Relaxed surfaces of Hf2Ag (I4/mmm)

Miller indices refer to the conventional cell with roughly a = 3.2 Å, c = 11.9 Å. A slab's termination, or an adsorbate's site, needn't be the most stable one. Unless it was free, the lattice is the bulk crystal's, which may come from another functional.

A (103) slab (4 Ag and 8 Hf atoms), relaxed in RPBE:
12
Lattice="3.2488 0 0 -1.6244 7.7961 0 0 0 22.6216" pbc="T T F"
Hf 0 1.132 7.548
Ag 1.624 3.743 7.54
Hf 0 6.369 7.597
Ag 1.624 1.711 9.997
Hf 0 4.327 10.037
Hf 1.624 6.948 10.107
Hf 0 2.226 12.514
Hf 1.624 4.847 12.585
Ag 0 7.462 12.625
Hf 1.624 2.804 15.024
Hf 0 0.245 15.074
Ag 0 5.431 15.082

A (103) slab with S added as an adsorbate (8 Ag, 16 Hf and 1 S atoms), relaxed in RPBE with the first 12 atoms held:
25
Lattice="6.4975 0 0 -1.6244 7.7961 0 0 0 22.6216" pbc="T T F"
Hf 0 1.132 6.298
Hf 3.249 1.132 6.298
Ag 1.624 3.743 6.29
Ag 4.873 3.743 6.29
Hf 0 6.369 6.347
Hf 3.249 6.369 6.347
Ag 1.624 1.711 8.747
Ag 4.873 1.711 8.747
Hf 0 4.327 8.787
Hf 3.249 4.327 8.787
Hf 1.624 6.948 8.857
Hf 4.873 6.948 8.857
Hf 0.003 2.245 11.323
Hf 3.246 2.255 11.251
Hf 1.629 4.865 11.342
Hf 4.868 4.856 11.337
Ag -0.034 7.478 11.33
Ag 3.286 7.474 11.341
Hf 3.253 0.223 13.665
Ag 3.261 5.437 13.792
Ag -0.018 5.475 13.784
Hf -0.006 0.265 13.946
Hf 1.662 2.808 13.853
Hf 4.83 2.805 13.851
S -0.004 2.077 15.674

A (103) slab with S added as an adsorbate (8 Ag, 16 Hf and 1 S atoms), relaxed in RPBE with the first 12 atoms held:
25
Lattice="6.4975 0 0 -1.6244 7.7961 0 0 0 22.6216" pbc="T T F"
Hf 0 1.132 6.298
Hf 3.249 1.132 6.298
Ag 1.624 3.743 6.29
Ag 4.873 3.743 6.29
Hf 0 6.369 6.347
Hf 3.249 6.369 6.347
Ag 1.624 1.711 8.747
Ag 4.873 1.711 8.747
Hf 0 4.327 8.787
Hf 3.249 4.327 8.787
Hf 1.624 6.948 8.857
Hf 4.873 6.948 8.857
Hf 0.01 2.234 11.289
Hf 3.236 2.225 11.283
Hf 4.864 4.848 11.32
Hf 1.629 4.86 11.316
Ag -0.007 7.468 11.396
Ag 3.254 7.483 11.385
Hf 4.864 2.824 13.741
Hf 3.297 0.179 13.843
Hf 1.634 2.903 13.804
Ag -0.017 5.38 13.755
Ag 3.257 5.447 13.812
Hf 6.448 0.19 13.852
S 1.621 0.946 15.552
